Relaxed surfaces of PbSc3Te6 (C2/m)

Miller indices refer to the conventional cell with roughly a = 7.0 Å, b = 12.2 Å, c = 8.2 Å, beta = 107.2°. A slab's termination, or an adsorbate's site, needn't be the most stable one. Unless it was free, the lattice is the bulk crystal's, which may come from another functional.

A (001) slab (4 Pb, 12 Sc and 24 Te atoms), relaxed in r2SCAN:
40
Lattice="7.0879 0 0 -0.0013 12.2774 0 0 0 30.3528" pbc="T T F"
Pb 4.699 4.114 7.891
Te 0.072 4.14 9.545
Te 3.511 6.275 9.547
Te 3.51 1.991 9.577
Te 7.063 8.283 9.609
Te 3.473 10.263 9.639
Te 7.064 12.251 9.581
Sc 5.943 2.015 11.275
Sc 2.444 4.149 11.313
Sc 5.902 6.229 11.279
Sc 5.851 10.292 11.337
Sc 2.292 8.277 11.375
Sc 2.253 12.227 11.375
Te 1.204 2.137 13.009
Te 4.789 4.104 12.974
Te 1.153 6.136 13.012
Te 4.655 0.074 13.05
Te 4.697 8.217 13.055
Te 1.109 10.236 13.139
Pb 7.025 0.097 15.188
Pb 3.548 6.143 15.165
Te 2.375 8.281 17.214
Te 2.332 0.104 17.341
Te 2.281 4.103 17.344
Te 5.918 6.166 17.302
Te 5.875 10.3 17.298
Te 5.784 2.135 17.379
Sc 1.041 2.09 19.04
Sc 1.231 6.29 18.978
Sc 4.72 8.226 19.015
Sc 1.192 10.24 18.978
Sc 4.671 0.011 19.074
Sc 4.63 4.225 19.077
Te 0.011 8.254 20.714
Te 3.509 10.234 20.744
Te 3.413 2.1 20.808
Te 7.063 4.249 20.776
Te 3.508 6.266 20.772
Te 7.061 12.242 20.805
Pb 5.874 2.126 22.462

A (001) slab (2 Pb, 6 Sc and 12 Te atoms), relaxed in r2SCAN with the first 7 atoms held:
20
Lattice="7.0886 0 0 3.5443 6.1382 0 0 0 28.2341" pbc="T T F"
Pb 7.03 0 13.058
Te 4.615 0 15.176
Te 8.206 2.073 15.206
Te 4.661 4.065 15.206
Sc 2.285 0 16.921
Sc 5.829 2.003 16.921
Sc 9.374 4.135 16.921
Te 7.025 0 7.542
Te 3.483 2.047 7.587
Te 7.028 4.091 7.587
Sc 4.698 0 9.27
Sc 8.191 2.016 9.269
Sc 4.647 4.122 9.269
Te 2.339 0 11.025
Te 5.826 2.08 11.023
Te 9.37 4.059 11.023
Te 7.069 0 18.718
Te 3.442 2.095 18.69
Te 6.987 4.043 18.69
Pb 4.631 0 20.369

A (13-1) slab (4 Pb, 12 Sc and 24 Te atoms), relaxed in r2SCAN:
40
Lattice="9.0368 0 0 -3.5222 10.9692 0 0 0 28.3885" pbc="T T F"
Te -0.123 9.264 7.221
Te 7.258 5.446 7.26
Te 3.759 2.678 7.867
Pb 0.509 4.409 8.891
Sc -1.49 7.744 9.096
Sc 3.633 0.12 9.201
Sc 5.726 4.244 9.277
Te 3.398 2.9 10.643
Te 5.288 6.61 10.636
Te -1.998 10.131 10.743
Te 7.698 2.986 10.824
Te 0.545 6.726 10.841
Te 2.275 10.326 10.82
Sc -1.626 5.518 12.436
Sc 5.592 1.702 12.513
Sc 0.162 9.136 12.53
Pb 4.645 9.051 12.604
Te 5.314 4.188 13.98
Te 3.402 0.61 14.054
Te -1.89 7.852 14.136
Te 7.628 0.719 14.335
Te 0.36 4.447 14.252
Te 2.193 8.111 14.408
Pb 2.862 3.248 15.784
Sc 7.346 3.163 15.859
Sc 1.915 10.597 15.876
Sc 0.096 6.781 15.953
Te 6.962 5.573 17.547
Te 5.232 1.973 17.569
Te 0.468 2.168 17.646
Te -0.191 9.313 17.564
Te 4.109 9.399 17.746
Te 2.219 5.689 17.753
Sc 1.781 8.055 19.111
Sc 7.396 1.21 19.188
Sc -0.039 4.555 19.292
Pb -2.038 7.89 19.498
Te 3.748 9.621 20.522
Te 0.249 6.853 21.129
Te 7.63 3.035 21.167
